Relaxed surfaces of Ni13Ir3 (Amm2)

Miller indices refer to the conventional cell with roughly a = 7.2 Å, b = 7.2 Å, c = 7.2 Å. A slab's termination, or an adsorbate's site, needn't be the most stable one. Unless it was free, the lattice is the bulk crystal's, which may come from another functional.

A (111) slab (6 Ir and 26 Ni atoms, net moment 25.9 μB), relaxed in r2SCAN with the first 16 atoms held:
32
Lattice="5.0497 0 0 0.0005 8.7488 0 0 0 20.5574" pbc="T T F"
Ni 1.255 5.066 5.935
Ni 3.746 5.088 5.944
Ni 1.233 0.704 5.992
Ir 3.758 0.704 5.973
Ni 2.47 2.882 5.978
Ni 5.049 2.886 5.961
Ni 2.479 7.266 5.984
Ni 5.033 7.282 5.972
Ni 0 1.429 8.017
Ni 2.468 1.424 8.024
Ni 1.245 3.605 7.988
Ir 3.748 3.596 7.991
Ni 2.483 5.831 7.978
Ir 5.049 5.831 7.978
Ni 1.256 8.031 7.994
Ni 3.756 8.03 8.007
Ni 0.011 0.007 10.034
Ni 2.486 0.003 10.026
Ni 1.25 2.174 10.042
Ni 3.753 2.17 10.052
Ni 2.485 4.352 10.065
Ni 5.049 4.354 10.08
Ni 1.26 6.567 10.061
Ir 3.762 6.561 10.097
Ni 1.277 0.708 12.072
Ir 3.774 0.697 12.09
Ir 0.003 2.915 12.079
Ni 2.494 2.919 12.076
Ni 1.269 5.116 12.086
Ni 3.763 5.08 12.087
Ni 0.03 7.294 12.075
Ni 2.484 7.294 12.106

A (111) slab (6 Ir and 26 Ni atoms, net moment 25.9 μB), relaxed in r2SCAN with the first 16 atoms held:
32
Lattice="5.0497 0 0 0.0005 8.7488 0 0 0 20.5574" pbc="T T F"
Ni 2.478 7.289 5.947
Ni 1.27 0.706 5.983
Ir 3.766 0.696 5.963
Ir 0 2.911 5.987
Ni 2.491 2.916 5.985
Ni 1.262 5.11 5.967
Ni 3.759 5.077 5.975
Ni 0.017 7.29 5.979
Ni 0 0 8.019
Ni 2.476 0 8.018
Ni 1.255 2.167 8.024
Ni 3.756 2.155 8.019
Ni 2.483 4.35 7.984
Ni 5.049 4.35 7.984
Ni 1.245 6.565 7.978
Ir 3.748 6.565 7.968
Ni 2.464 1.41 10.032
Ni 5.045 1.423 10.036
Ni 1.235 3.605 10.038
Ni 1.249 8.029 10.043
Ir 3.735 3.592 10.084
Ni 2.475 5.826 10.062
Ir 5.041 5.841 10.098
Ni 3.754 8.025 10.053
Ni 1.227 0.701 12.06
Ir 3.752 0.701 12.084
Ni 2.458 2.877 12.078
Ni 5.045 2.882 12.093
Ni 1.25 5.057 12.119
Ni 3.737 5.085 12.119
Ni 2.47 7.261 12.065
Ni 5.026 7.283 12.092

A (111) slab with H added as an adsorbate (1 H, 6 Ir and 26 Ni atoms, net moment 25.6 μB), relaxed in r2SCAN with the first 16 atoms held:
33
Lattice="5.0497 0 0 0.0005 8.7488 0 0 0 20.5574" pbc="T T F"
Ni 2.478 7.289 5.947
Ni 1.27 0.706 5.983
Ir 3.766 0.696 5.963
Ir 0 2.911 5.987
Ni 2.491 2.916 5.985
Ni 1.262 5.11 5.967
Ni 3.759 5.077 5.975
Ni 0.017 7.29 5.979
Ni 0 0 8.019
Ni 2.476 0 8.018
Ni 1.255 2.167 8.024
Ni 3.756 2.155 8.019
Ni 2.483 4.35 7.984
Ni 5.049 4.35 7.984
Ni 1.245 6.565 7.978
Ir 3.748 6.565 7.968
Ni 2.463 1.418 10.043
Ni 5.049 1.422 10.036
Ni 1.243 3.604 10.03
Ni 2.47 5.819 10.049
Ni 1.247 8.025 10.044
Ir 3.742 3.587 10.083
Ir 5.038 5.824 10.111
Ni 3.751 8.021 10.052
Ni 1.227 0.694 12.059
Ir 3.757 0.698 12.078
Ni 0.006 2.865 12.085
Ni 2.483 2.872 12.118
Ni 1.249 5.065 12.135
Ni 3.748 5.088 12.133
Ni 2.475 7.273 12.056
Ni 5.028 7.29 12.088
H 2.493 4.328 13.028

A (111) slab with H added as an adsorbate (1 H, 6 Ir and 26 Ni atoms, net moment 25.5 μB), relaxed in r2SCAN with the first 16 atoms held:
33
Lattice="5.0497 0 0 0.0005 8.7488 0 0 0 20.5574" pbc="T T F"
Ni 2.478 7.289 5.947
Ni 1.27 0.706 5.983
Ir 3.766 0.696 5.963
Ir 0 2.911 5.987
Ni 2.491 2.916 5.985
Ni 1.262 5.11 5.967
Ni 3.759 5.077 5.975
Ni 0.017 7.29 5.979
Ni 0 0 8.019
Ni 2.476 0 8.018
Ni 1.255 2.167 8.024
Ni 3.756 2.155 8.019
Ni 2.483 4.35 7.984
Ni 5.049 4.35 7.984
Ni 1.245 6.565 7.978
Ir 3.748 6.565 7.968
Ni 0.003 1.43 10.035
Ni 2.467 1.418 10.032
Ni 1.243 3.608 10.028
Ni 1.251 8.032 10.039
Ni 3.755 8.024 10.049
Ir 3.748 3.588 10.097
Ni 2.473 5.82 10.059
Ir 5.043 5.839 10.096
Ni 1.231 0.683 12.052
Ir 3.754 0.705 12.068
Ni 0.001 2.872 12.131
Ni 2.463 2.876 12.109
Ni 1.242 5.062 12.146
Ni 3.732 5.108 12.114
Ni 2.47 7.263 12.056
Ni 5.024 7.286 12.087
H 1.262 3.607 13.041

A (111) slab with H added as an adsorbate (1 H, 6 Ir and 26 Ni atoms, net moment 25.5 μB), relaxed in r2SCAN with the first 16 atoms held:
33
Lattice="5.0497 0 0 0.0005 8.7488 0 0 0 20.5574" pbc="T T F"
Ni 1.255 5.066 5.935
Ni 3.746 5.088 5.944
Ni 1.233 0.704 5.992
Ir 3.758 0.704 5.973
Ni 2.47 2.882 5.978
Ni 5.049 2.886 5.961
Ni 2.479 7.266 5.984
Ni 5.033 7.282 5.972
Ni 0 1.429 8.017
Ni 2.468 1.424 8.024
Ni 1.245 3.605 7.988
Ir 3.748 3.596 7.991
Ni 2.483 5.831 7.978
Ir 5.049 5.831 7.978
Ni 1.256 8.031 7.994
Ni 3.756 8.03 8.007
Ni 0.017 0.009 10.022
Ni 2.487 0.006 10.022
Ni 1.246 2.179 10.041
Ni 3.742 2.186 10.06
Ni 0.008 4.352 10.083
Ni 2.489 4.357 10.061
Ni 1.264 6.552 10.069
Ir 3.765 6.559 10.094
Ni 1.284 0.69 12.068
Ir 3.787 0.695 12.077
Ir 0.001 2.906 12.123
Ni 2.53 2.913 12.081
Ni 1.272 5.148 12.094
Ni 3.786 5.104 12.09
Ni 0.036 7.302 12.067
Ni 2.49 7.297 12.097
H 1.233 3.666 13.099

A (111) slab with CH3 added as an adsorbate (1 C, 3 H, 6 Ir and 26 Ni atoms, net moment 25.4 μB), relaxed in r2SCAN with the first 16 atoms held:
36
Lattice="5.0497 0 0 0.0005 8.7488 0 0 0 20.5574" pbc="T T F"
Ni 2.478 7.289 5.947
Ni 1.27 0.706 5.983
Ir 3.766 0.696 5.963
Ir 0 2.911 5.987
Ni 2.491 2.916 5.985
Ni 1.262 5.11 5.967
Ni 3.759 5.077 5.975
Ni 0.017 7.29 5.979
Ni 0 0 8.019
Ni 2.476 0 8.018
Ni 1.255 2.167 8.024
Ni 3.756 2.155 8.019
Ni 2.483 4.35 7.984
Ni 5.049 4.35 7.984
Ni 1.245 6.565 7.978
Ir 3.748 6.565 7.968
Ni 0.005 1.423 10.026
Ni 1.248 3.603 10.027
Ni 1.246 8.025 10.035
Ni 3.758 8.021 10.045
Ni 2.467 1.424 10.054
Ir 3.741 3.591 10.077
Ni 2.473 5.821 10.055
Ir 5.035 5.822 10.138
Ni 2.481 7.298 12.029
Ni 1.242 0.698 12.056
Ir 3.77 0.699 12.075
Ni 0.023 2.845 12.05
Ni 2.505 2.893 12.145
Ni 5.036 7.302 12.088
Ni 1.259 5.069 12.16
Ni 3.762 5.081 12.158
C 2.507 4.337 13.678
H 1.621 4.892 14.067
H 3.396 4.9 14.052
H 2.521 3.38 14.22

A (111) slab with CH3 added as an adsorbate (1 C, 3 H, 6 Ir and 26 Ni atoms, net moment 25.9 μB), relaxed in r2SCAN with the first 16 atoms held:
36
Lattice="5.0497 0 0 0.0005 8.7488 0 0 0 20.5574" pbc="T T F"
Ni 2.478 7.289 5.947
Ni 1.27 0.706 5.983
Ir 3.766 0.696 5.963
Ir 0 2.911 5.987
Ni 2.491 2.916 5.985
Ni 1.262 5.11 5.967
Ni 3.759 5.077 5.975
Ni 0.017 7.29 5.979
Ni 0 0 8.019
Ni 2.476 0 8.018
Ni 1.255 2.167 8.024
Ni 3.756 2.155 8.019
Ni 2.483 4.35 7.984
Ni 5.049 4.35 7.984
Ni 1.245 6.565 7.978
Ir 3.748 6.565 7.968
Ni 2.458 1.412 10.02
Ni 5.044 1.421 10.028
Ni 1.237 3.616 10.049
Ir 3.739 3.598 10.085
Ni 2.469 5.824 10.057
Ir 5.032 5.823 10.111
Ni 1.255 8.017 10.059
Ni 3.744 8.011 10.061
Ni 5.033 7.334 12.044
Ni 1.225 0.718 12.057
Ir 3.749 0.72 12.07
Ni 2.451 2.855 12.053
Ni 5.046 2.88 12.081
Ni 1.275 5.079 12.172
Ni 3.725 5.105 12.161
Ni 2.49 7.257 12.153
C 2.486 5.775 13.721
H 3.386 5.277 14.138
H 1.62 5.249 14.168
H 2.476 6.796 14.151

A (111) slab with CH3 added as an adsorbate (1 C, 3 H, 6 Ir and 26 Ni atoms, net moment 25.7 μB), relaxed in r2SCAN with the first 16 atoms held:
36
Lattice="5.0497 0 0 0.0005 8.7488 0 0 0 20.5574" pbc="T T F"
Ni 1.255 5.066 5.935
Ni 3.746 5.088 5.944
Ni 1.233 0.704 5.992
Ir 3.758 0.704 5.973
Ni 2.47 2.882 5.978
Ni 5.049 2.886 5.961
Ni 2.479 7.266 5.984
Ni 5.033 7.282 5.972
Ni 0 1.429 8.017
Ni 2.468 1.424 8.024
Ni 1.245 3.605 7.988
Ir 3.748 3.596 7.991
Ni 2.483 5.831 7.978
Ir 5.049 5.831 7.978
Ni 1.256 8.031 7.994
Ni 3.756 8.03 8.007
Ni 0.017 0.01 10.02
Ni 1.251 2.184 10.03
Ni 3.751 2.177 10.043
Ni 2.488 8.736 10.045
Ni 2.486 4.364 10.064
Ni 5.049 4.382 10.112
Ni 1.27 6.569 10.055
Ir 3.764 6.562 10.093
Ni 2.504 2.876 12.044
Ni 0.049 7.331 12.036
Ni 1.286 0.718 12.055
Ir 3.784 0.704 12.076
Ir 0.012 2.91 12.065
Ni 1.279 5.106 12.146
Ni 3.793 5.09 12.147
Ni 2.522 7.29 12.177
C 2.513 5.836 13.676
H 1.634 5.302 14.092
H 3.401 5.305 14.081
H 2.521 6.837 14.149

A (111) slab with H added as an adsorbate (1 H, 6 Ir and 26 Ni atoms, net moment 20.4 μB), relaxed in RPBE with the first 16 atoms held:
33
Lattice="5.1333 0 0 0.0047 8.8988 0 0 0 20.6442" pbc="T T F"
Ni 1.278 5.185 5.947
Ni 2.542 7.413 5.933
Ni 1.29 0.731 5.959
Ir 3.834 0.722 5.958
Ni 2.532 2.957 5.956
Ir 5.128 2.958 5.968
Ni 3.831 5.166 5.959
Ni 5.133 7.416 5.965
Ni 1.27 2.203 8.041
Ni 3.822 2.202 8.04
Ni 2.534 4.429 8.014
Ni 5.128 4.421 8.002
Ni 1.271 6.671 8.009
Ir 3.82 6.675 8.002
Ni 2.534 8.893 8.034
Ni 5.132 8.895 8.038
Ni 2.521 1.454 10.101
Ni 5.127 1.455 10.093
Ni 1.271 3.671 10.093
Ir 3.818 3.665 10.127
Ni 2.516 5.924 10.112
Ni 1.27 8.156 10.101
Ni 3.825 8.156 10.109
Ir 5.119 5.915 10.161
Ni 1.258 0.714 12.159
Ir 3.826 0.71 12.158
Ni 2.542 2.924 12.212
Ni 5.13 2.908 12.175
Ni 1.268 5.159 12.231
Ni 3.812 5.176 12.222
Ni 2.533 7.415 12.152
Ni 5.117 7.413 12.178
H 2.55 4.394 13.108

A (111) slab with H added as an adsorbate (1 H, 6 Ir and 26 Ni atoms, net moment 20.4 μB), relaxed in RPBE with the first 16 atoms held:
33
Lattice="5.1333 0 0 0.0047 8.8988 0 0 0 20.6442" pbc="T T F"
Ni 1.278 5.185 5.947
Ni 2.542 7.413 5.933
Ni 1.29 0.731 5.959
Ir 3.834 0.722 5.958
Ni 2.532 2.957 5.956
Ir 5.128 2.958 5.968
Ni 3.831 5.166 5.959
Ni 5.133 7.416 5.965
Ni 1.27 2.203 8.041
Ni 3.822 2.202 8.04
Ni 2.534 4.429 8.014
Ni 5.128 4.421 8.002
Ni 1.271 6.671 8.009
Ir 3.82 6.675 8.002
Ni 2.534 8.893 8.034
Ni 5.132 8.895 8.038
Ni 2.519 1.452 10.091
Ni 5.126 1.466 10.098
Ni 1.265 3.673 10.083
Ir 3.811 3.667 10.146
Ni 2.512 5.925 10.118
Ir 5.122 5.924 10.143
Ni 1.27 8.162 10.096
Ni 3.824 8.162 10.106
Ni 1.251 0.699 12.154
Ir 3.818 0.721 12.152
Ni 2.517 2.924 12.203
Ni 5.122 2.924 12.228
Ni 1.265 5.161 12.236
Ni 3.805 5.204 12.195
Ni 2.529 7.406 12.15
Ni 5.114 7.414 12.171
H 1.274 3.675 13.111

A (111) slab with H added as an adsorbate (1 H, 6 Ir and 26 Ni atoms, net moment 20.1 μB), relaxed in RPBE with the first 16 atoms held:
33
Lattice="5.1333 0 0 0.0047 8.8988 0 0 0 20.6442" pbc="T T F"
Ni 1.265 5.161 5.934
Ni 3.816 5.178 5.942
Ni 1.255 0.718 5.974
Ir 3.822 0.714 5.971
Ni 2.53 2.925 5.969
Ni 5.121 2.928 5.951
Ni 2.535 7.403 5.975
Ni 5.118 7.408 5.969
Ni 2.525 1.455 8.041
Ni 5.125 1.459 8.035
Ni 1.271 3.674 8.019
Ir 3.82 3.666 8.018
Ni 2.522 5.926 8.011
Ir 5.123 5.922 8.017
Ni 1.275 8.16 8.026
Ni 3.827 8.16 8.028
Ni 0.004 0.003 10.083
Ni 1.272 2.21 10.106
Ni 3.812 2.211 10.099
Ni 0.006 4.42 10.137
Ni 2.543 4.426 10.127
Ni 1.285 6.665 10.125
Ir 3.825 6.669 10.149
Ni 2.54 8.893 10.093
Ni 1.301 0.718 12.172
Ir 3.847 0.725 12.164
Ni 2.569 2.959 12.213
Ir 5.122 2.953 12.204
Ni 1.294 5.219 12.206
Ni 3.854 5.19 12.184
Ni 0.012 7.426 12.167
Ni 2.552 7.42 12.201
H 1.237 3.706 13.19

A (111) slab with OH added as an adsorbate (1 H, 6 Ir, 26 Ni and 1 O atoms, net moment 21 μB), relaxed in RPBE with the first 16 atoms held:
34
Lattice="5.1333 0 0 0.0047 8.8988 0 0 0 20.6442" pbc="T T F"
Ni 1.278 5.185 5.947
Ni 2.542 7.413 5.933
Ni 1.29 0.731 5.959
Ir 3.834 0.722 5.958
Ni 2.532 2.957 5.956
Ir 5.128 2.958 5.968
Ni 3.831 5.166 5.959
Ni 5.133 7.416 5.965
Ni 1.27 2.203 8.041
Ni 3.822 2.202 8.04
Ni 2.534 4.429 8.014
Ni 5.128 4.421 8.002
Ni 1.271 6.671 8.009
Ir 3.82 6.675 8.002
Ni 2.534 8.893 8.034
Ni 5.132 8.895 8.038
Ni 5.129 1.45 10.082
Ni 2.523 1.461 10.123
Ni 1.28 3.675 10.102
Ir 3.815 3.668 10.132
Ni 2.521 5.916 10.11
Ni 1.272 8.152 10.089
Ni 3.83 8.151 10.097
Ir 5.122 5.906 10.189
Ni 0.013 2.875 12.134
Ni 2.54 7.436 12.125
Ni 1.264 0.692 12.16
Ir 3.845 0.694 12.156
Ni 5.136 7.431 12.18
Ni 2.547 2.856 12.252
Ni 1.254 5.202 12.258
Ni 3.876 5.21 12.251
O 2.556 4.429 13.531
H 2.526 4.46 14.5

A (111) slab with OH added as an adsorbate (1 H, 6 Ir, 26 Ni and 1 O atoms, net moment 21.3 μB), relaxed in RPBE with the first 16 atoms held:
34
Lattice="5.1333 0 0 0.0047 8.8988 0 0 0 20.6442" pbc="T T F"
Ni 1.278 5.185 5.947
Ni 2.542 7.413 5.933
Ni 1.29 0.731 5.959
Ir 3.834 0.722 5.958
Ni 2.532 2.957 5.956
Ir 5.128 2.958 5.968
Ni 3.831 5.166 5.959
Ni 5.133 7.416 5.965
Ni 1.27 2.203 8.041
Ni 3.822 2.202 8.04
Ni 2.534 4.429 8.014
Ni 5.128 4.421 8.002
Ni 1.271 6.671 8.009
Ir 3.82 6.675 8.002
Ni 2.534 8.893 8.034
Ni 5.132 8.895 8.038
Ni 2.519 1.463 10.104
Ni 5.122 1.471 10.107
Ni 1.266 3.68 10.095
Ni 2.509 5.922 10.121
Ir 5.126 5.919 10.138
Ni 1.267 8.165 10.082
Ni 3.822 8.161 10.099
Ir 3.817 3.663 10.163
Ni 1.246 0.668 12.136
Ir 3.812 0.703 12.15
Ni 2.524 7.418 12.147
Ni 2.53 2.915 12.232
Ni 3.797 5.249 12.168
Ni 5.104 7.427 12.166
Ni 5.094 2.906 12.258
Ni 1.256 5.236 12.286
O 1.259 3.709 13.568
H 1.277 3.676 14.538

A (111) slab with OH added as an adsorbate (1 H, 6 Ir, 26 Ni and 1 O atoms, net moment 21.5 μB), relaxed in RPBE with the first 16 atoms held:
34
Lattice="5.1333 0 0 0.0047 8.8988 0 0 0 20.6442" pbc="T T F"
Ni 1.265 5.161 5.934
Ni 3.816 5.178 5.942
Ni 1.255 0.718 5.974
Ir 3.822 0.714 5.971
Ni 2.53 2.925 5.969
Ni 5.121 2.928 5.951
Ni 2.535 7.403 5.975
Ni 5.118 7.408 5.969
Ni 2.525 1.455 8.041
Ni 5.125 1.459 8.035
Ni 1.271 3.674 8.019
Ir 3.82 3.666 8.018
Ni 2.522 5.926 8.011
Ir 5.123 5.922 8.017
Ni 1.275 8.16 8.026
Ni 3.827 8.16 8.028
Ni 1.273 2.199 10.08
Ni 3.815 2.202 10.087
Ni 0.006 4.429 10.134
Ni 2.524 4.431 10.135
Ni 1.282 6.661 10.122
Ni 2.537 8.875 10.099
Ni 5.137 8.879 10.099
Ir 3.823 6.676 10.178
Ni 1.295 0.76 12.144
Ni 3.825 5.103 12.145
Ir 3.837 0.722 12.153
Ni 2.535 2.934 12.172
Ir 5.128 2.934 12.154
Ni 5.107 7.421 12.249
Ni 1.275 5.115 12.308
Ni 2.549 7.433 12.284
O 1.268 6.644 13.585
H 1.278 6.634 14.556

A (111) slab with H2O added as an adsorbate (2 H, 6 Ir, 26 Ni and 1 O atoms, net moment 25.4 μB), relaxed in r2SCAN with the first 16 atoms held:
35
Lattice="5.0497 0 0 0.0005 8.7488 0 0 0 20.5574" pbc="T T F"
Ni 2.478 7.289 5.947
Ni 1.27 0.706 5.983
Ir 3.766 0.696 5.963
Ir 0 2.911 5.987
Ni 2.491 2.916 5.985
Ni 1.262 5.11 5.967
Ni 3.759 5.077 5.975
Ni 0.017 7.29 5.979
Ni 0 0 8.019
Ni 2.476 0 8.018
Ni 1.255 2.167 8.024
Ni 3.756 2.155 8.019
Ni 2.483 4.35 7.984
Ni 5.049 4.35 7.984
Ni 1.245 6.565 7.978
Ir 3.748 6.565 7.968
Ni 2.471 1.41 10.024
Ni 5.046 1.425 10.032
Ni 1.238 3.607 10.029
Ni 1.249 8.029 10.027
Ir 3.74 3.602 10.098
Ni 2.475 5.826 10.07
Ir 5.036 5.838 10.103
Ni 3.758 8.025 10.05
Ni 2.467 7.288 12.03
Ni 1.228 0.709 12.057
Ir 3.754 0.705 12.087
Ni 0.012 2.866 12.083
Ni 2.452 2.852 12.059
Ni 1.262 5.048 12.087
Ni 5.046 7.307 12.074
Ni 3.757 5.091 12.205
O 3.631 5.119 14.303
H 3.128 4.315 14.499
H 3.033 5.854 14.5

A (111) slab with H2O added as an adsorbate (2 H, 6 Ir, 26 Ni and 1 O atoms, net moment 25.6 μB), relaxed in r2SCAN with the first 16 atoms held:
35
Lattice="5.0497 0 0 0.0005 8.7488 0 0 0 20.5574" pbc="T T F"
Ni 1.255 5.066 5.935
Ni 3.746 5.088 5.944
Ni 1.233 0.704 5.992
Ir 3.758 0.704 5.973
Ni 2.47 2.882 5.978
Ni 5.049 2.886 5.961
Ni 2.479 7.266 5.984
Ni 5.033 7.282 5.972
Ni 0 1.429 8.017
Ni 2.468 1.424 8.024
Ni 1.245 3.605 7.988
Ir 3.748 3.596 7.991
Ni 2.483 5.831 7.978
Ir 5.049 5.831 7.978
Ni 1.256 8.031 7.994
Ni 3.756 8.03 8.007
Ni 1.245 2.17 10.032
Ni 3.751 2.161 10.044
Ni 2.479 4.348 10.047
Ni 2.479 8.741 10.012
Ni 5.045 4.353 10.076
Ni 1.25 6.567 10.074
Ir 3.762 6.557 10.107
Ni 0.006 8.737 10.056
Ni 1.266 0.717 12.045
Ir 3.747 0.707 12.081
Ni 2.488 2.912 12.076
Ir 5.047 2.904 12.079
Ni 1.277 5.083 12.058
Ni 3.746 5.05 12.074
Ni 2.483 7.296 12.083
Ni 0.02 7.258 12.192
O 0.152 7.237 14.325
H 0.995 6.809 14.53
H 0.294 8.18 14.495

A (111) slab with NH3 added as an adsorbate (3 H, 6 Ir, 1 N and 26 Ni atoms, net moment 25.2 μB), relaxed in r2SCAN with the first 16 atoms held:
36
Lattice="5.0497 0 0 0.0005 8.7488 0 0 0 20.5574" pbc="T T F"
Ni 2.478 7.289 5.947
Ni 1.27 0.706 5.983
Ir 3.766 0.696 5.963
Ir 0 2.911 5.987
Ni 2.491 2.916 5.985
Ni 1.262 5.11 5.967
Ni 3.759 5.077 5.975
Ni 0.017 7.29 5.979
Ni 0 0 8.019
Ni 2.476 0 8.018
Ni 1.255 2.167 8.024
Ni 3.756 2.155 8.019
Ni 2.483 4.35 7.984
Ni 5.049 4.35 7.984
Ni 1.245 6.565 7.978
Ir 3.748 6.565 7.968
Ni 2.473 1.413 10.029
Ni 5.046 1.427 10.032
Ni 1.24 3.608 10.027
Ni 1.252 8.028 10.026
Ir 3.741 3.605 10.102
Ni 2.476 5.825 10.07
Ir 5.039 5.836 10.102
Ni 3.758 8.024 10.052
Ni 2.47 7.293 12.03
Ni 1.234 0.711 12.059
Ir 3.76 0.707 12.089
Ni 0.018 2.866 12.082
Ni 2.455 2.853 12.064
Ni 1.266 5.048 12.081
Ni 0.004 7.315 12.065
Ni 3.753 5.097 12.226
N 3.679 5.174 14.238
H 3.637 4.23 14.61
H 4.517 5.629 14.584
H 2.875 5.696 14.569

A (111) slab with NH3 added as an adsorbate (3 H, 6 Ir, 1 N and 26 Ni atoms, net moment 25.3 μB), relaxed in r2SCAN with the first 16 atoms held:
36
Lattice="5.0497 0 0 0.0005 8.7488 0 0 0 20.5574" pbc="T T F"
Ni 2.478 7.289 5.947
Ni 1.27 0.706 5.983
Ir 3.766 0.696 5.963
Ir 0 2.911 5.987
Ni 2.491 2.916 5.985
Ni 1.262 5.11 5.967
Ni 3.759 5.077 5.975
Ni 0.017 7.29 5.979
Ni 0 0 8.019
Ni 2.476 0 8.018
Ni 1.255 2.167 8.024
Ni 3.756 2.155 8.019
Ni 2.483 4.35 7.984
Ni 5.049 4.35 7.984
Ni 1.245 6.565 7.978
Ir 3.748 6.565 7.968
Ni 1.237 3.599 10.032
Ni 1.249 8.038 10.033
Ni 2.478 1.405 10.051
Ni 5.035 1.418 10.053
Ir 3.743 3.587 10.082
Ni 2.472 5.831 10.057
Ir 5.035 5.848 10.099
Ni 3.759 8.048 10.066
Ni 1.23 0.714 12.036
Ni 2.464 7.253 12.043
Ni 2.452 2.912 12.072
Ni 5.049 2.915 12.088
Ni 1.252 5.07 12.121
Ni 3.736 5.097 12.119
Ni 5.037 7.281 12.077
Ir 3.752 0.711 12.2
N 3.74 0.709 14.38
H 2.922 1.208 14.707
H 4.572 1.174 14.723
H 3.719 8.506 14.727

A (111) slab with NH3 added as an adsorbate (3 H, 6 Ir, 1 N and 26 Ni atoms, net moment 25.4 μB), relaxed in r2SCAN with the first 16 atoms held:
36
Lattice="5.0497 0 0 0.0005 8.7488 0 0 0 20.5574" pbc="T T F"
Ni 1.255 5.066 5.935
Ni 3.746 5.088 5.944
Ni 1.233 0.704 5.992
Ir 3.758 0.704 5.973
Ni 2.47 2.882 5.978
Ni 5.049 2.886 5.961
Ni 2.479 7.266 5.984
Ni 5.033 7.282 5.972
Ni 0 1.429 8.017
Ni 2.468 1.424 8.024
Ni 1.245 3.605 7.988
Ir 3.748 3.596 7.991
Ni 2.483 5.831 7.978
Ir 5.049 5.831 7.978
Ni 1.256 8.031 7.994
Ni 3.756 8.03 8.007
Ni 1.244 2.167 10.035
Ni 3.75 2.158 10.045
Ni 2.476 4.348 10.042
Ni 2.477 8.739 10.011
Ni 5.047 4.353 10.074
Ni 1.25 6.566 10.074
Ir 3.761 6.556 10.11
Ni 0.006 8.731 10.059
Ni 1.263 0.717 12.045
Ir 3.746 0.703 12.079
Ni 2.488 2.906 12.076
Ir 5.045 2.902 12.08
Ni 3.741 5.04 12.065
Ni 1.278 5.077 12.054
Ni 2.481 7.293 12.08
Ni 0.023 7.249 12.228
N 0.127 7.17 14.253
H 0.948 6.668 14.577
H 4.354 6.694 14.607
H 0.147 8.115 14.623
